Relaxed structures from a DFT study of an ordered monolayer of the carboxylic acid C7H5F9O2 (R-COOH → RCOO* + ½ H2, R = 1H,1H,2H,2H-perfluorohexyl) on bare Cu(111)

They can include metastable forms, forms that only their symmetry keeps from distorting, and reference structures, such as a clean host or a free molecule. Many lattices were held, and may come from another functional. Learned potentials proposed many of the starting structures, and made any amorphous part.

A free molecule (7 C, 9 F, 5 H and 2 O atoms), relaxed in rev-vdW-DF2:
23
pbc="F F F"
O -0.569 -0.005 -4.843
C 0.226 0.103 -3.742
O 1.43 0.278 -3.807
C -0.58 -0.021 -2.472
C 0.314 0.086 -1.24
C -0.489 -0.023 0.036
F -1.217 -1.198 0.051
F -1.399 1.016 0.135
C 0.393 0.003 1.32
F 1.127 -1.157 1.349
F 1.268 1.054 1.219
C -0.368 0.15 2.677
F -0.749 1.452 2.827
F -1.484 -0.636 2.676
C 0.475 -0.242 3.935
F 1.688 0.357 3.904
F -0.179 0.162 5.047
F 0.648 -1.579 4.005
H 0.015 0.087 -5.626
H -1.354 0.763 -2.477
H -1.12 -0.981 -2.499
H 1.073 -0.711 -1.242
H 0.852 1.044 -1.233

A free molecule (7 C, 9 F, 5 H and 2 O atoms), relaxed in rev-vdW-DF2:
23
pbc="F F F"
O -1.268 -0.43 3.829
C -0.034 0.16 3.824
O 0.41 0.76 4.783
C 0.688 -0.056 2.515
C -0.205 0.17 1.29
C 0.56 -0.069 0.006
F 1.093 -1.344 -0.003
F 1.619 0.814 -0.11
C -0.319 0.085 -1.271
F -1.025 1.257 -1.17
F -1.221 -0.95 -1.288
C 0.453 0.11 -2.631
F 1.453 -0.82 -2.618
F 1.006 1.346 -2.795
C -0.436 -0.182 -3.883
F 0.269 0.104 -5.001
F -1.55 0.586 -3.866
F -0.799 -1.481 -3.929
H -1.654 -0.267 4.717
H 1.062 -1.094 2.516
H 1.558 0.613 2.507
H -1.068 -0.512 1.306
H -0.591 1.2 1.271

A slab (14 C, 40 Cu, 18 F, 8 H and 4 O atoms), relaxed in rev-vdW-DF2 with the first 20 atoms held:
84
Lattice="10.07 4.3604 0 -2.5175 4.3604 0 0 0 36" pbc="T T F"
Cu 0 1.453 1
Cu 2.518 1.453 1
Cu -1.259 3.634 1
Cu 1.259 3.634 1
Cu 3.776 3.634 1
Cu 6.294 3.634 1
Cu 2.518 5.814 1
Cu 5.035 5.814 1
Cu 7.553 5.814 1
Cu 6.294 7.994 1
Cu 1.259 0.727 3.055
Cu 0 2.907 3.055
Cu 2.517 2.907 3.055
Cu 5.035 2.907 3.055
Cu 1.259 5.087 3.055
Cu 3.776 5.087 3.055
Cu 6.294 5.087 3.055
Cu 8.811 5.087 3.055
Cu 5.035 7.267 3.055
Cu 7.553 7.267 3.055
Cu -1.248 2.184 5.136
Cu 3.775 2.191 5.1
Cu 0.004 4.363 5.129
Cu 2.499 4.357 5.139
Cu 5.037 4.388 5.13
Cu 7.562 4.362 5.133
Cu 3.787 6.538 5.126
Cu 1.238 2.193 5.153
Cu 10.048 4.379 5.192
Cu 6.283 6.565 5.155
Cu 2.535 1.471 7.135
Cu 6.284 3.639 7.149
Cu 7.566 5.82 7.141
Cu -1.255 3.637 7.159
Cu 3.776 3.625 7.162
Cu 2.511 5.848 7.163
Cu 0.014 1.478 7.325
Cu 1.268 3.686 7.296
Cu 5.016 5.795 7.268
Cu 6.282 7.995 7.339
O 0.435 1.518 9.283
O 1.352 3.593 9.287
O 5.078 5.798 9.251
O 6.1 7.822 9.328
C 1.027 2.494 9.854
C 5.605 6.781 9.875
H 2.531 2.138 11.285
C 1.442 2.334 11.301
H 4.917 4.657 11.429
C 5.698 6.691 11.384
H -1.734 4.625 11.456
H 6.762 6.496 11.611
H 1.31 3.297 11.816
H 5.471 7.679 11.814
C 0.706 1.205 12.023
C 4.817 5.597 11.994
H 3.754 5.887 11.973
H -0.364 1.445 12.121
F 0.079 4.923 13.319
C 1.281 0.995 13.409
C 5.228 5.342 13.429
F 4.453 3.109 13.518
F 6.528 4.856 13.457
F 8.208 7.447 13.616
F 1.295 2.183 14.105
F 3.027 4.724 14.064
F 5.222 6.519 14.143
C -2.027 4.303 14.246
C 4.329 4.312 14.178
F 9.233 4.635 14.187
C -1.636 4.138 15.748
C 4.649 4.093 15.693
F 3.79 1.85 15.839
F 5.939 3.666 15.811
F -0.327 3.764 15.819
F 7.672 6.224 15.991
F 0.72 0.975 16.386
C 3.745 3.059 16.438
F 4.507 5.28 16.354
F 2.467 3.486 16.486
C 7.598 7.45 16.554
F 6.304 7.824 16.633
F 4.204 2.927 17.705
F 8.105 7.378 17.807

A slab (14 C, 40 Cu, 18 F, 8 H and 4 O atoms), relaxed in rev-vdW-DF2 with the first 20 atoms held:
84
Lattice="10.07 4.3604 0 -2.5175 4.3604 0 0 0 36" pbc="T T F"
Cu 0 1.453 1
Cu 2.518 1.453 1
Cu -1.259 3.634 1
Cu 1.259 3.634 1
Cu 3.776 3.634 1
Cu 6.294 3.634 1
Cu 2.518 5.814 1
Cu 5.035 5.814 1
Cu 7.553 5.814 1
Cu 6.294 7.994 1
Cu 1.259 0.727 3.055
Cu 0 2.907 3.055
Cu 2.517 2.907 3.055
Cu 5.035 2.907 3.055
Cu 1.259 5.087 3.055
Cu 3.776 5.087 3.055
Cu 6.294 5.087 3.055
Cu 8.811 5.087 3.055
Cu 5.035 7.267 3.055
Cu 7.553 7.267 3.055
Cu -1.26 2.194 5.1
Cu 1.269 2.175 5.141
Cu 3.763 2.2 5.143
Cu 0.003 4.385 5.136
Cu 2.521 4.355 5.13
Cu 7.554 4.362 5.13
Cu 10.048 4.359 5.142
Cu 3.789 6.544 5.137
Cu 6.273 6.556 5.148
Cu 5.016 4.377 5.179
Cu 2.532 5.821 7.116
Cu 7.572 5.832 7.117
Cu -0.01 1.49 7.179
Cu -1.267 3.632 7.164
Cu 1.243 3.635 7.176
Cu 6.294 3.638 7.166
Cu 2.488 1.442 7.286
Cu 3.751 3.646 7.296
Cu 5.039 5.844 7.321
Cu 6.289 8.052 7.303
O 0.458 5.647 9.217
O 5.729 5.724 9.214
O 3.802 3.398 9.282
O 6.512 7.85 9.297
C 3.619 2.238 9.782
C 6.417 6.662 9.756
H 8.128 5.727 10.488
H 2.779 5.85 10.758
C 7.267 6.26 10.942
C 4.316 1.897 11.08
H -2.005 3.914 11.184
H 4.795 3.989 11.44
H 6.729 5.508 11.533
H 1.263 5.435 11.572
C 7.75 7.424 11.808
F -0.007 2.488 11.852
C 4.518 3.091 12.016
F 4.343 7.234 12.344
H 6.945 7.775 12.472
H 3.594 3.31 12.571
C -1.133 2.646 12.652
C 5.633 2.799 12.998
F -0.597 4.89 13.172
F 8.714 5.783 13.255
F 3.014 5.87 13.485
F 5.905 5.028 13.749
C -0.794 3.669 13.777
F 1.571 3.412 13.886
C 5.677 3.76 14.226
F -1.884 3.758 14.597
C 0.449 3.371 14.67
F 5.46 7.75 14.739
F 4.447 3.738 14.822
F 0.332 2.126 15.214
C 6.742 3.442 15.32
F 0.747 5.64 15.427
C 0.68 4.362 15.86
F 3.94 6.586 15.872
F 7.184 5.691 16.068
F 1.852 4.045 16.456
C 6.837 4.461 16.503
F -0.31 4.26 16.772
F 5.664 4.542 17.167
F 7.789 4.024 17.361

A slab (14 C, 40 Cu, 18 F, 8 H and 4 O atoms), relaxed in rev-vdW-DF2 with the first 20 atoms held:
84
Lattice="10.07 4.3604 0 -2.5175 4.3604 0 0 0 36" pbc="T T F"
Cu 0 1.453 1
Cu 2.518 1.453 1
Cu -1.259 3.634 1
Cu 1.259 3.634 1
Cu 3.776 3.634 1
Cu 6.294 3.634 1
Cu 2.518 5.814 1
Cu 5.035 5.814 1
Cu 7.553 5.814 1
Cu 6.294 7.994 1
Cu 1.259 0.727 3.055
Cu 0 2.907 3.055
Cu 2.517 2.907 3.055
Cu 5.035 2.907 3.055
Cu 1.259 5.087 3.055
Cu 3.776 5.087 3.055
Cu 6.294 5.087 3.055
Cu 8.811 5.087 3.055
Cu 5.035 7.267 3.055
Cu 7.553 7.267 3.055
Cu -1.252 2.207 5.138
Cu 1.265 2.175 5.132
Cu -2.504 4.356 5.143
Cu -0.011 4.382 5.147
Cu 2.532 4.365 5.137
Cu 5.017 4.375 5.147
Cu 7.555 4.375 5.1
Cu 3.781 6.542 5.128
Cu 6.275 6.54 5.14
Cu 3.759 2.198 5.18
Cu 1.277 3.641 7.119
Cu 6.319 3.65 7.114
Cu -0.01 1.457 7.178
Cu 2.523 5.816 7.165
Cu 7.551 5.814 7.165
Cu 6.291 8.032 7.179
Cu 2.499 1.469 7.307
Cu -1.282 3.626 7.299
Cu 3.788 3.663 7.328
Cu 5.036 5.872 7.294
O -0.738 3.463 9.221
O 4.511 3.547 9.218
O 2.553 1.231 9.299
O 5.299 5.671 9.281
C 5.214 4.482 9.742
C -0.102 4.42 9.786
H 6.961 3.575 10.422
H 1.632 3.718 10.696
C 6.099 4.084 10.902
C 0.645 4.076 11.057
H 6.872 6.108 11.142
H 3.587 1.813 11.455
H 0.159 3.22 11.543
H 5.592 3.314 11.497
F 8.897 4.696 11.78
C 6.577 5.25 11.767
C 0.829 5.256 12.016
F 3.18 5.058 12.294
H 5.776 5.586 12.443
H 2.428 1.076 12.591
C 7.779 4.844 12.593
C 1.967 4.975 12.975
F 8.326 7.088 13.095
F 7.574 3.619 13.2
F 1.887 3.687 13.468
F 4.762 2.848 13.713
C 8.126 5.872 13.709
F 0.418 1.253 13.803
C 2.033 5.941 14.198
F 7.042 5.972 14.536
C -0.698 1.213 14.596
F 4.343 5.558 14.659
F 3.334 1.556 14.822
F 9.258 4.329 15.141
C 3.123 5.631 15.27
F -0.429 3.484 15.358
C -0.463 2.203 15.784
F 2.843 4.426 15.849
F 6.132 3.525 15.969
F 0.726 1.907 16.357
C 3.261 6.668 16.433
F 8.636 6.437 16.714
F 4.624 2.415 17.124
F 4.23 6.231 17.272

A slab (40 Cu atoms), relaxed in rev-vdW-DF2 with the first 20 atoms held:
40
Lattice="10.07 4.3604 0 -2.5175 4.3604 0 0 0 36" pbc="T T F"
Cu 0 1.453 1
Cu 2.518 1.453 1
Cu -1.259 3.634 1
Cu 1.259 3.634 1
Cu 3.776 3.634 1
Cu 6.294 3.634 1
Cu 2.518 5.814 1
Cu 5.035 5.814 1
Cu 7.553 5.814 1
Cu 6.294 7.994 1
Cu 1.259 0.727 3.055
Cu 0 2.907 3.055
Cu 2.517 2.907 3.055
Cu 5.035 2.907 3.055
Cu 1.259 5.087 3.055
Cu 3.776 5.087 3.055
Cu 6.294 5.087 3.055
Cu 8.811 5.087 3.055
Cu 5.035 7.267 3.055
Cu 7.553 7.267 3.055
Cu -0.003 0.005 5.137
Cu 1.254 2.185 5.136
Cu 3.77 2.184 5.135
Cu -0.006 4.364 5.134
Cu 2.512 4.363 5.136
Cu 5.03 4.364 5.137
Cu 7.546 4.364 5.132
Cu 3.77 6.545 5.136
Cu 6.288 6.544 5.136
Cu 8.805 6.545 5.133
Cu -0.009 1.458 7.225
Cu 2.507 1.458 7.216
Cu -1.266 3.641 7.216
Cu 1.251 3.637 7.226
Cu 3.769 3.64 7.225
Cu 6.29 3.641 7.217
Cu 2.511 5.82 7.222
Cu 5.03 5.823 7.23
Cu 7.546 5.819 7.214
Cu 6.29 8.001 7.226

A slab (7 C, 24 Cu, 9 F, 4 H and 2 O atoms), relaxed in rev-vdW-DF2 with the first 12 atoms held:
46
Lattice="5.035 4.3604 0 -2.5175 4.3604 0 0 0 36" pbc="T T F"
Cu 0 1.453 1
Cu -1.259 3.634 1
Cu 1.259 3.634 1
Cu 3.776 3.634 1
Cu 0 5.814 1
Cu 2.518 5.814 1
Cu 0 2.907 3.055
Cu 2.518 2.907 3.055
Cu -1.259 5.087 3.055
Cu 1.259 5.087 3.055
Cu 3.776 5.087 3.055
Cu 2.518 7.267 3.055
Cu 0.009 0.019 5.137
Cu -1.237 2.166 5.131
Cu 0.018 4.356 5.134
Cu 1.269 6.54 5.111
Cu 1.253 2.186 5.168
Cu 2.508 4.344 5.151
Cu -1.25 3.626 7.138
Cu 3.797 3.613 7.179
Cu 0.036 5.82 7.164
Cu 2.538 5.826 7.176
Cu 0.02 1.425 7.308
Cu 1.287 3.649 7.312
O 0.098 1.565 9.301
O 0.917 3.682 9.282
C 0.385 2.678 9.861
C -0.05 2.82 11.305
H -1.137 3.017 11.252
H 0.746 4.837 11.468
F 2.896 3.364 11.687
H 0.048 1.845 11.801
C 0.605 3.947 12.101
C 1.953 3.564 12.679
H -0.042 4.23 12.944
F 2.548 5.832 12.967
F 4.838 4.359 13.343
F 1.871 2.372 13.383
C 2.489 4.649 13.662
C 3.881 4.416 14.324
F 1.574 4.78 14.675
F -0.714 2.385 14.786
F 1.352 7.593 15.001
C 4.336 5.513 15.346
F 0.566 0.872 15.735
F 3.541 5.522 16.435

A slab (7 C, 24 Cu, 9 F, 4 H and 2 O atoms), relaxed in rev-vdW-DF2 with the first 12 atoms held:
46
Lattice="5.035 4.3604 0 -2.5175 4.3604 0 0 0 36" pbc="T T F"
Cu 0 1.453 1
Cu -1.259 3.634 1
Cu 1.259 3.634 1
Cu 3.776 3.634 1
Cu 0 5.814 1
Cu 2.518 5.814 1
Cu 0 2.907 3.055
Cu 2.518 2.907 3.055
Cu -1.259 5.087 3.055
Cu 1.259 5.087 3.055
Cu 3.776 5.087 3.055
Cu 2.518 7.267 3.055
Cu 0.006 0.017 5.135
Cu -1.239 2.166 5.129
Cu 0.016 4.355 5.133
Cu 1.266 6.539 5.111
Cu 1.251 2.185 5.167
Cu 2.505 4.342 5.15
Cu -1.254 3.623 7.137
Cu 3.791 3.611 7.18
Cu 0.03 5.819 7.164
Cu 2.533 5.823 7.174
Cu 0.016 1.422 7.3
Cu 1.28 3.646 7.314
O 0.089 1.555 9.293
O 0.873 3.685 9.278
C 0.35 2.673 9.854
H -1.191 3.014 11.225
C -0.106 2.812 11.292
H 0.667 4.836 11.484
F 2.83 3.37 11.661
H -0.017 1.835 11.785
C 0.541 3.933 12.102
C 1.895 3.555 12.664
H -0.104 4.193 12.953
F 2.485 5.823 12.966
F 4.778 4.342 13.307
F 1.828 2.357 13.358
C 2.435 4.634 13.652
C 3.832 4.397 14.299
F 1.528 4.754 14.673
F -0.754 2.364 14.765
F 1.309 7.573 14.973
C 4.301 5.489 15.319
F 0.536 0.845 15.69
F 3.519 5.494 16.417

A slab (7 C, 24 Cu, 9 F, 4 H and 2 O atoms), relaxed in rev-vdW-DF2 with the first 12 atoms held:
46
Lattice="5.035 4.3604 0 -2.5175 4.3604 0 0 0 36" pbc="T T F"
Cu 0 1.453 1
Cu -1.259 3.634 1
Cu 1.259 3.634 1
Cu 3.776 3.634 1
Cu 0 5.814 1
Cu 2.518 5.814 1
Cu 0 2.907 3.055
Cu 2.518 2.907 3.055
Cu -1.259 5.087 3.055
Cu 1.259 5.087 3.055
Cu 3.776 5.087 3.055
Cu 2.518 7.267 3.055
Cu -1.25 2.178 5.107
Cu -2.508 4.355 5.109
Cu 2.514 4.351 5.138
Cu 1.274 2.185 5.152
Cu 0.019 4.364 5.179
Cu 1.245 6.525 5.157
Cu -0.015 1.436 7.153
Cu -1.265 3.607 7.178
Cu 3.805 3.639 7.189
Cu 2.542 5.832 7.189
Cu 1.29 3.653 7.269
Cu 0.003 5.814 7.298
O -0.618 5.724 9.218
O 1.479 3.589 9.254
C 1.533 2.44 9.802
C 1.032 2.33 11.228
H -0.07 2.38 11.156
H 1.284 1.34 11.631
H 1.515 4.418 11.591
F 1.297 7.457 11.674
C 1.5 3.466 12.143
C 2.883 3.196 12.696
H 0.818 3.577 12.997
F 3.416 5.48 12.988
F -1.829 4.038 13.415
F 0.392 6.346 13.371
C 3.366 4.298 13.687
C 2.232 8.454 14.378
F 2.426 4.412 14.678
F 0.142 2.072 14.81
F 2.229 7.283 15.075
C 0.136 0.849 15.393
F -1.131 4.939 15.83
F 4.338 5.239 16.453

A slab (24 Cu atoms), relaxed in rev-vdW-DF2 with the first 12 atoms held:
24
Lattice="5.035 4.3604 0 -2.5175 4.3604 0 0 0 36" pbc="T T F"
Cu 0 1.453 1
Cu -1.259 3.634 1
Cu 1.259 3.634 1
Cu 3.776 3.634 1
Cu 0 5.814 1
Cu 2.518 5.814 1
Cu 0 2.907 3.055
Cu 2.518 2.907 3.055
Cu -1.259 5.087 3.055
Cu 1.259 5.087 3.055
Cu 3.776 5.087 3.055
Cu 2.518 7.267 3.055
Cu -1.253 2.179 5.133
Cu 1.263 2.18 5.137
Cu -2.513 4.362 5.133
Cu 0.005 4.361 5.131
Cu 2.523 4.36 5.134
Cu 1.266 6.541 5.132
Cu 0.013 1.453 7.217
Cu -1.247 3.632 7.209
Cu 1.269 3.629 7.217
Cu 3.788 3.629 7.216
Cu 0.011 5.81 7.215
Cu 2.531 5.808 7.218

A slab (7 C, 28 Cu, 9 F, 4 H and 2 O atoms), relaxed in rev-vdW-DF2 with the first 14 atoms held:
50
Lattice="5.035 4.3604 0 -6.2938 2.1802 0 0 0 36" pbc="T T F"
Cu -2.518 1.453 1
Cu 0 1.453 1
Cu -3.776 3.634 1
Cu -1.259 3.634 1
Cu 1.259 3.634 1
Cu 3.776 3.634 1
Cu 0 5.814 1
Cu -1.259 0.727 3.055
Cu -5.035 2.907 3.055
Cu -2.518 2.907 3.055
Cu 0 2.907 3.055
Cu 2.517 2.907 3.055
Cu -1.259 5.087 3.055
Cu 1.259 5.087 3.055
Cu -3.777 2.166 5.114
Cu -1.257 2.161 5.12
Cu 1.262 2.175 5.148
Cu -1.272 6.512 5.15
Cu 0.02 4.334 5.158
Cu 2.519 4.331 5.18
Cu -2.513 4.365 5.155
Cu -0.001 1.429 7.186
Cu -2.51 1.461 7.187
Cu -3.773 3.586 7.193
Cu -1.264 3.6 7.195
Cu 0.023 5.8 7.188
Cu 1.25 3.602 7.309
Cu 3.804 3.604 7.329
O 1.384 3.592 9.29
O 3.649 3.751 9.322
C 2.506 3.727 9.885
F -2.002 3.657 11.327
C 2.426 3.948 11.382
H 2.189 5.021 11.505
H 4.582 4.031 11.663
H 1.556 3.401 11.765
C 3.691 3.644 12.179
C -2.383 4.353 12.459
F -0.233 2.174 12.752
F -3.541 3.747 12.915
H 3.621 4.139 13.158
F -0.171 4.852 13.177
C -1.29 4.15 13.558
C -0.852 2.688 13.858
F -1.958 1.929 14.132
F -1.757 4.697 14.726
F 1.234 3.28 14.907
F 0.517 1.21 15.109
C 0.133 2.508 15.061
F -0.463 2.823 16.229

A slab (7 C, 28 Cu, 9 F, 4 H and 2 O atoms), relaxed in rev-vdW-DF2 with the first 14 atoms held:
50
Lattice="5.035 4.3604 0 -6.2938 2.1802 0 0 0 36" pbc="T T F"
Cu -2.518 1.453 1
Cu 0 1.453 1
Cu -3.776 3.634 1
Cu -1.259 3.634 1
Cu 1.259 3.634 1
Cu 3.776 3.634 1
Cu 0 5.814 1
Cu -1.259 0.727 3.055
Cu -5.035 2.907 3.055
Cu -2.518 2.907 3.055
Cu 0 2.907 3.055
Cu 2.517 2.907 3.055
Cu -1.259 5.087 3.055
Cu 1.259 5.087 3.055
Cu -3.776 2.182 5.142
Cu -1.261 2.162 5.113
Cu 1.264 2.158 5.139
Cu 0.021 4.33 5.144
Cu -1.268 6.504 5.145
Cu 2.525 4.329 5.17
Cu -2.523 4.352 5.168
Cu -2.52 1.447 7.201
Cu -0.033 1.421 7.156
Cu -1.252 3.591 7.19
Cu 0.031 5.773 7.192
Cu -3.791 3.592 7.271
Cu 1.248 3.608 7.257
Cu 3.832 3.616 7.307
O 1.788 2.464 9.044
O 3.75 3.545 9.354
C 2.68 3.033 9.79
F -1.91 3.131 11.272
C 2.345 3.145 11.262
H 1.938 4.165 11.395
H 1.534 2.446 11.498
H -1.878 5.693 11.815
C -2.759 5.164 12.209
C -2.386 3.714 12.432
F -0.282 1.548 12.753
F -3.489 2.972 12.822
H 3.288 3.413 13.19
F -0.194 4.273 13.151
C -1.298 3.555 13.542
C -0.834 2.105 13.875
F -1.914 1.354 14.249
F 1.334 2.698 14.745
F -1.784 4.111 14.698
C 0.224 1.972 15.019
F 0.576 0.67 15.124
F -0.282 2.381 16.2

A slab (7 C, 28 Cu, 9 F, 4 H and 2 O atoms), relaxed in rev-vdW-DF2 with the first 14 atoms held:
50
Lattice="5.035 4.3604 0 -6.2938 2.1802 0 0 0 36" pbc="T T F"
Cu -2.518 1.453 1
Cu 0 1.453 1
Cu -3.776 3.634 1
Cu -1.259 3.634 1
Cu 1.259 3.634 1
Cu 3.776 3.634 1
Cu 0 5.814 1
Cu -1.259 0.727 3.055
Cu -5.035 2.907 3.055
Cu -2.518 2.907 3.055
Cu 0 2.907 3.055
Cu 2.517 2.907 3.055
Cu -1.259 5.087 3.055
Cu 1.259 5.087 3.055
Cu -3.773 2.176 5.145
Cu -1.249 2.179 5.14
Cu 2.521 4.338 5.111
Cu -1.258 6.516 5.123
Cu 1.282 2.152 5.166
Cu -2.515 4.325 5.19
Cu -0.012 4.332 5.156
Cu -2.509 1.404 7.151
Cu 0.007 1.417 7.187
Cu 1.293 3.627 7.198
Cu 3.793 3.637 7.209
Cu 0.006 5.795 7.194
Cu -3.78 3.626 7.342
Cu -1.223 3.615 7.317
O -1.358 3.233 9.27
O -3.624 3.318 9.312
C -2.489 3.053 9.836
H -1.019 0.934 10.621
C -2.498 2.426 11.216
H -3.41 1.813 11.288
C -1.239 1.588 11.481
H -0.359 2.228 11.641
H -2.601 3.23 11.963
F -1.11 5.626 12.016
F 2.56 4.161 12.432
C -1.451 0.701 12.689
C 4.835 4.227 13.097
F 0.833 0.733 13.344
F 0.017 3.833 13.7
F -1.834 1.447 13.783
F -2.637 4.585 14.104
C -1.623 5.474 14.342
C -0.364 4.631 14.726
F 0.668 5.432 15.063
F 4.351 4.048 15.43
F -0.674 3.851 15.784
